Relaxed surfaces of NiIr2 (Immm)

Miller indices refer to the conventional cell with roughly a = 2.7 Å, b = 7.9 Å, c = 3.7 Å. A slab's termination, or an adsorbate's site, needn't be the most stable one. Unless it was free, the lattice is the bulk crystal's, which may come from another functional.

A (101) slab (8 Ir and 4 Ni atoms), relaxed in r2SCAN:
12
Lattice="4.5415 0 0 -2.2405 3.9504 0 0 0 20.8597" pbc="T T F"
Ni 0.005 0.008 7.178
Ir 2.273 1.334 7.218
Ir 0.039 2.635 7.218
Ir 3.084 0.058 9.348
Ir -1.471 2.711 9.348
Ni 0.799 1.372 9.376
Ir 1.57 0.134 11.511
Ir -0.657 1.432 11.511
Ni 1.614 2.771 11.484
Ir 2.374 1.507 13.642
Ir 0.14 2.809 13.642
Ni 0.107 0.184 13.682

A (101) slab with N added as an adsorbate (24 Ir, 1 N and 12 Ni atoms), relaxed in r2SCAN with the first 18 atoms held:
37
Lattice="-6.7821 3.9504 0 -0.0605 -7.9008 0 0 0 20.8597" pbc="T T F"
Ni -6.838 -3.942 5.928
Ni -2.296 -3.942 5.928
Ni -4.537 0.008 5.928
Ir -2.329 -6.567 5.968
Ir -4.563 -5.265 5.968
Ir -4.569 -2.617 5.968
Ir -0.028 -2.617 5.968
Ir -6.804 -1.315 5.968
Ir -2.262 -1.315 5.968
Ir -1.532 -5.19 8.098
Ir -3.759 -3.893 8.098
Ni -6.044 -2.579 8.126
Ni -1.502 -2.579 8.126
Ir -3.772 -1.239 8.098
Ir -5.999 0.058 8.098
Ir -1.458 0.058 8.098
Ni -3.743 1.372 8.126
Ir -6.013 2.711 8.098
Ni -2.986 -5.127 10.235
Ni -5.239 -1.197 10.227
Ni -0.693 -1.19 10.21
Ir -0.716 -6.472 10.271
Ir -5.276 -3.816 10.271
Ir -0.719 -3.824 10.267
Ir -2.972 -2.512 10.267
Ir -2.983 0.131 10.267
Ir -5.196 1.421 10.267
Ir -2.252 -6.405 12.408
Ir -4.46 -5.118 12.408
Ni -6.756 -3.802 12.406
Ni -2.191 -3.761 12.43
Ir -2.118 -1.12 12.378
Ir -6.711 1.555 12.378
Ir -4.425 -2.524 12.474
Ir -6.795 -1.144 12.474
Ni -4.452 0.154 12.547
N -5.224 -1.171 13.543

A (101) slab with N added as an adsorbate (24 Ir, 1 N and 12 Ni atoms), relaxed in r2SCAN with the first 18 atoms held:
37
Lattice="-6.7821 3.9504 0 -0.0605 -7.9008 0 0 0 20.8597" pbc="T T F"
Ni -6.838 -3.942 5.928
Ni -2.296 -3.942 5.928
Ni -4.537 0.008 5.928
Ir -2.329 -6.567 5.968
Ir -4.563 -5.265 5.968
Ir -4.569 -2.617 5.968
Ir -0.028 -2.617 5.968
Ir -6.804 -1.315 5.968
Ir -2.262 -1.315 5.968
Ir -1.532 -5.19 8.098
Ir -3.759 -3.893 8.098
Ni -6.044 -2.579 8.126
Ni -1.502 -2.579 8.126
Ir -3.772 -1.239 8.098
Ir -5.999 0.058 8.098
Ir -1.458 0.058 8.098
Ni -3.743 1.372 8.126
Ir -6.013 2.711 8.098
Ni -2.989 -5.132 10.243
Ir -0.738 -3.813 10.225
Ir -2.978 0.129 10.239
Ir -0.727 -6.46 10.265
Ir -5.282 -3.823 10.26
Ir -2.956 -2.537 10.274
Ni -5.25 -1.192 10.251
Ni -0.689 -1.191 10.253
Ir -5.227 1.423 10.267
Ir -2.282 -6.431 12.387
Ir -4.444 -5.073 12.405
Ni -6.754 -3.765 12.436
Ir -4.45 -2.466 12.405
Ir -2.2 -1.1 12.386
Ni -4.403 0.173 12.398
Ir -6.671 -1.195 12.46
Ir -6.683 1.564 12.474
Ni -2.162 -3.757 12.562
N -0.614 -3.779 13.573

A (101) slab with N added as an adsorbate (24 Ir, 1 N and 12 Ni atoms), relaxed in r2SCAN with the first 18 atoms held:
37
Lattice="-6.7821 3.9504 0 -0.0605 -7.9008 0 0 0 20.8597" pbc="T T F"
Ni -6.838 -3.942 5.928
Ni -2.296 -3.942 5.928
Ni -4.537 0.008 5.928
Ir -2.329 -6.567 5.968
Ir -4.563 -5.265 5.968
Ir -4.569 -2.617 5.968
Ir -0.028 -2.617 5.968
Ir -6.804 -1.315 5.968
Ir -2.262 -1.315 5.968
Ir -1.532 -5.19 8.098
Ir -3.759 -3.893 8.098
Ni -6.044 -2.579 8.126
Ni -1.502 -2.579 8.126
Ir -3.772 -1.239 8.098
Ir -5.999 0.058 8.098
Ir -1.458 0.058 8.098
Ni -3.743 1.372 8.126
Ir -6.013 2.711 8.098
Ni -2.994 -5.14 10.23
Ir -0.718 -6.473 10.268
Ir -5.277 -3.818 10.268
Ir -0.737 -3.827 10.252
Ir -2.965 -2.529 10.252
Ni -5.244 -1.205 10.251
Ni -0.688 -1.18 10.251
Ir -2.973 0.109 10.256
Ir -5.221 1.418 10.256
Ir -2.295 -6.446 12.382
Ir -4.475 -5.177 12.382
Ni -2.209 -3.793 12.409
Ir -2.175 -1.163 12.396
Ni -4.444 0.168 12.407
Ir -6.721 1.485 12.396
Ir -4.402 -2.52 12.511
Ir -6.802 -1.122 12.511
Ni -6.74 -3.775 12.593
N -5.948 -2.415 13.597

A (101) slab with O added as an adsorbate (24 Ir, 12 Ni and 1 O atoms), relaxed in r2SCAN with the first 18 atoms held:
37
Lattice="-6.7821 3.9504 0 -0.0605 -7.9008 0 0 0 20.8597" pbc="T T F"
Ni -6.838 -3.942 5.928
Ni -2.296 -3.942 5.928
Ni -4.537 0.008 5.928
Ir -2.329 -6.567 5.968
Ir -4.563 -5.265 5.968
Ir -4.569 -2.617 5.968
Ir -0.028 -2.617 5.968
Ir -6.804 -1.315 5.968
Ir -2.262 -1.315 5.968
Ir -1.532 -5.19 8.098
Ir -3.759 -3.893 8.098
Ni -6.044 -2.579 8.126
Ni -1.502 -2.579 8.126
Ir -3.772 -1.239 8.098
Ir -5.999 0.058 8.098
Ir -1.458 0.058 8.098
Ni -3.743 1.372 8.126
Ir -6.013 2.711 8.098
Ni -2.997 -5.144 10.23
Ni -5.24 -1.198 10.246
Ir -0.719 -6.476 10.267
Ir -5.279 -3.821 10.267
Ir -0.737 -3.843 10.261
Ir -2.98 -2.537 10.261
Ni -0.691 -1.186 10.253
Ir -2.974 0.114 10.258
Ir -5.216 1.42 10.258
Ir -2.285 -6.441 12.385
Ir -4.476 -5.164 12.386
Ni -2.218 -3.808 12.399
Ir -2.184 -1.179 12.393
Ni -4.443 0.17 12.417
Ir -6.731 1.47 12.391
Ni -6.767 -3.819 12.543
Ir -4.43 -2.477 12.464
Ir -6.752 -1.124 12.465
O -6.007 -2.515 13.687

A (101) slab with O added as an adsorbate (24 Ir, 12 Ni and 1 O atoms), relaxed in r2SCAN with the first 18 atoms held:
37
Lattice="-6.7821 3.9504 0 -0.0605 -7.9008 0 0 0 20.8597" pbc="T T F"
Ni -6.838 -3.942 5.928
Ni -2.296 -3.942 5.928
Ni -4.537 0.008 5.928
Ir -2.329 -6.567 5.968
Ir -4.563 -5.265 5.968
Ir -4.569 -2.617 5.968
Ir -0.028 -2.617 5.968
Ir -6.804 -1.315 5.968
Ir -2.262 -1.315 5.968
Ir -1.532 -5.19 8.098
Ir -3.759 -3.893 8.098
Ni -6.044 -2.579 8.126
Ni -1.502 -2.579 8.126
Ir -3.772 -1.239 8.098
Ir -5.999 0.058 8.098
Ir -1.458 0.058 8.098
Ni -3.743 1.372 8.126
Ir -6.013 2.711 8.098
Ni -2.987 -5.128 10.224
Ni -5.233 -1.188 10.238
Ni -0.692 -1.19 10.208
Ir -0.713 -6.472 10.257
Ir -5.277 -3.813 10.258
Ir -0.721 -3.832 10.273
Ir -2.977 -2.519 10.273
Ir -2.978 0.137 10.269
Ir -5.193 1.428 10.269
Ir -2.226 -6.38 12.388
Ir -4.451 -5.084 12.388
Ni -6.744 -3.783 12.405
Ni -2.186 -3.754 12.429
Ir -2.121 -1.12 12.374
Ir -6.709 1.552 12.375
Ir -4.433 -2.494 12.466
Ir -6.763 -1.137 12.466
Ni -4.428 0.195 12.545
O -5.192 -1.117 13.677

A (101) slab with O added as an adsorbate (24 Ir, 12 Ni and 1 O atoms), relaxed in r2SCAN with the first 18 atoms held:
37
Lattice="-6.7821 3.9504 0 -0.0605 -7.9008 0 0 0 20.8597" pbc="T T F"
Ni -6.838 -3.942 5.928
Ni -2.296 -3.942 5.928
Ni -4.537 0.008 5.928
Ir -2.329 -6.567 5.968
Ir -4.563 -5.265 5.968
Ir -4.569 -2.617 5.968
Ir -0.028 -2.617 5.968
Ir -6.804 -1.315 5.968
Ir -2.262 -1.315 5.968
Ir -1.532 -5.19 8.098
Ir -3.759 -3.893 8.098
Ni -6.044 -2.579 8.126
Ni -1.502 -2.579 8.126
Ir -3.772 -1.239 8.098
Ir -5.999 0.058 8.098
Ir -1.458 0.058 8.098
Ni -3.743 1.372 8.126
Ir -6.013 2.711 8.098
Ni -2.992 -5.131 10.241
Ir -5.284 -3.821 10.246
Ir -0.735 -3.81 10.234
Ni -5.254 -1.191 10.246
Ir -2.977 0.129 10.241
Ir -0.725 -6.456 10.275
Ir -2.965 -2.538 10.28
Ni -0.683 -1.191 10.265
Ir -5.223 1.431 10.259
Ir -2.278 -6.421 12.387
Ir -4.474 -5.077 12.39
Ni -6.763 -3.781 12.42
Ir -4.489 -2.451 12.389
Ir -2.203 -1.099 12.385
Ni -4.416 0.185 12.401
Ir -6.69 -1.178 12.461
Ir -6.698 1.532 12.463
Ni -2.211 -3.738 12.551
O -0.702 -3.785 13.696

A (101) slab (24 Ir and 12 Ni atoms), relaxed in HSE06+D4 with the first 18 atoms held:
36
Lattice="-6.7821 3.9504 0 -0.0605 -7.9008 0 0 0 20.8597" pbc="T T F"
Ni -6.838 -3.942 5.928
Ni -2.296 -3.942 5.928
Ni -4.537 0.008 5.928
Ir -2.329 -6.567 5.968
Ir -4.563 -5.265 5.968
Ir -4.569 -2.617 5.968
Ir -0.028 -2.617 5.968
Ir -6.804 -1.315 5.968
Ir -2.262 -1.315 5.968
Ir -1.532 -5.19 8.098
Ir -3.759 -3.893 8.098
Ni -6.044 -2.579 8.126
Ni -1.502 -2.579 8.126
Ir -3.772 -1.239 8.098
Ir -5.999 0.058 8.098
Ir -1.458 0.058 8.098
Ni -3.743 1.372 8.126
Ir -6.013 2.711 8.098
Ir -0.709 -6.464 10.211
Ni -2.977 -5.112 10.178
Ir -5.273 -3.805 10.211
Ir -0.731 -3.805 10.211
Ir -2.949 -2.513 10.211
Ni -5.218 -1.161 10.178
Ni -0.676 -1.161 10.178
Ir -2.972 0.145 10.211
Ir -5.19 1.437 10.211
Ir -2.221 -6.387 12.303
Ir -4.46 -5.083 12.303
Ir -4.462 -2.437 12.303
Ir -6.7 -1.133 12.303
Ir -2.159 -1.133 12.303
Ir -6.702 1.514 12.303
Ni -6.728 -3.753 12.365
Ni -2.186 -3.753 12.365
Ni -4.427 0.197 12.365

A (101) slab with N added as an adsorbate (24 Ir, 1 N and 12 Ni atoms), relaxed in HSE06+D4 with the first 18 atoms held:
37
Lattice="-6.7821 3.9504 0 -0.0605 -7.9008 0 0 0 20.8597" pbc="T T F"
Ni -6.838 -3.942 5.928
Ni -2.296 -3.942 5.928
Ni -4.537 0.008 5.928
Ir -2.329 -6.567 5.968
Ir -4.563 -5.265 5.968
Ir -4.569 -2.617 5.968
Ir -0.028 -2.617 5.968
Ir -6.804 -1.315 5.968
Ir -2.262 -1.315 5.968
Ir -1.532 -5.19 8.098
Ir -3.759 -3.893 8.098
Ni -6.044 -2.579 8.126
Ni -1.502 -2.579 8.126
Ir -3.772 -1.239 8.098
Ir -5.999 0.058 8.098
Ir -1.458 0.058 8.098
Ni -3.743 1.372 8.126
Ir -6.013 2.711 8.098
Ir -0.708 -6.47 10.216
Ni -2.978 -5.112 10.185
Ir -5.279 -3.807 10.216
Ir -0.719 -3.806 10.209
Ir -2.956 -2.503 10.209
Ni -5.231 -1.184 10.184
Ni -0.684 -1.174 10.155
Ir -2.98 0.136 10.219
Ir -5.194 1.425 10.219
Ir -2.247 -6.401 12.32
Ir -4.46 -5.112 12.32
Ir -2.112 -1.098 12.303
Ir -6.695 1.572 12.303
Ni -6.756 -3.802 12.353
Ni -2.18 -3.742 12.392
Ir -4.412 -2.528 12.384
Ir -6.805 -1.135 12.384
Ni -4.466 0.129 12.514
N -5.246 -1.209 13.422

A (101) slab with O added as an adsorbate (24 Ir, 12 Ni and 1 O atoms), relaxed in HSE06+D4 with the first 18 atoms held:
37
Lattice="-6.7821 3.9504 0 -0.0605 -7.9008 0 0 0 20.8597" pbc="T T F"
Ni -6.838 -3.942 5.928
Ni -2.296 -3.942 5.928
Ni -4.537 0.008 5.928
Ir -2.329 -6.567 5.968
Ir -4.563 -5.265 5.968
Ir -4.569 -2.617 5.968
Ir -0.028 -2.617 5.968
Ir -6.804 -1.315 5.968
Ir -2.262 -1.315 5.968
Ir -1.532 -5.19 8.098
Ir -3.759 -3.893 8.098
Ni -6.044 -2.579 8.126
Ni -1.502 -2.579 8.126
Ir -3.772 -1.239 8.098
Ir -5.999 0.058 8.098
Ir -1.458 0.058 8.098
Ni -3.743 1.372 8.126
Ir -6.013 2.711 8.098
Ir -0.706 -6.475 10.202
Ni -2.978 -5.114 10.175
Ir -5.284 -3.809 10.202
Ir -0.721 -3.825 10.22
Ir -2.971 -2.515 10.22
Ni -5.231 -1.185 10.192
Ni -0.686 -1.179 10.155
Ir -2.976 0.143 10.223
Ir -5.188 1.432 10.223
Ir -2.219 -6.372 12.305
Ir -4.447 -5.074 12.306
Ir -2.12 -1.098 12.298
Ir -6.69 1.564 12.298
Ni -6.747 -3.787 12.355
Ni -2.176 -3.737 12.387
Ir -4.427 -2.502 12.383
Ir -6.774 -1.136 12.383
Ni -4.457 0.145 12.501
O -5.209 -1.147 13.566
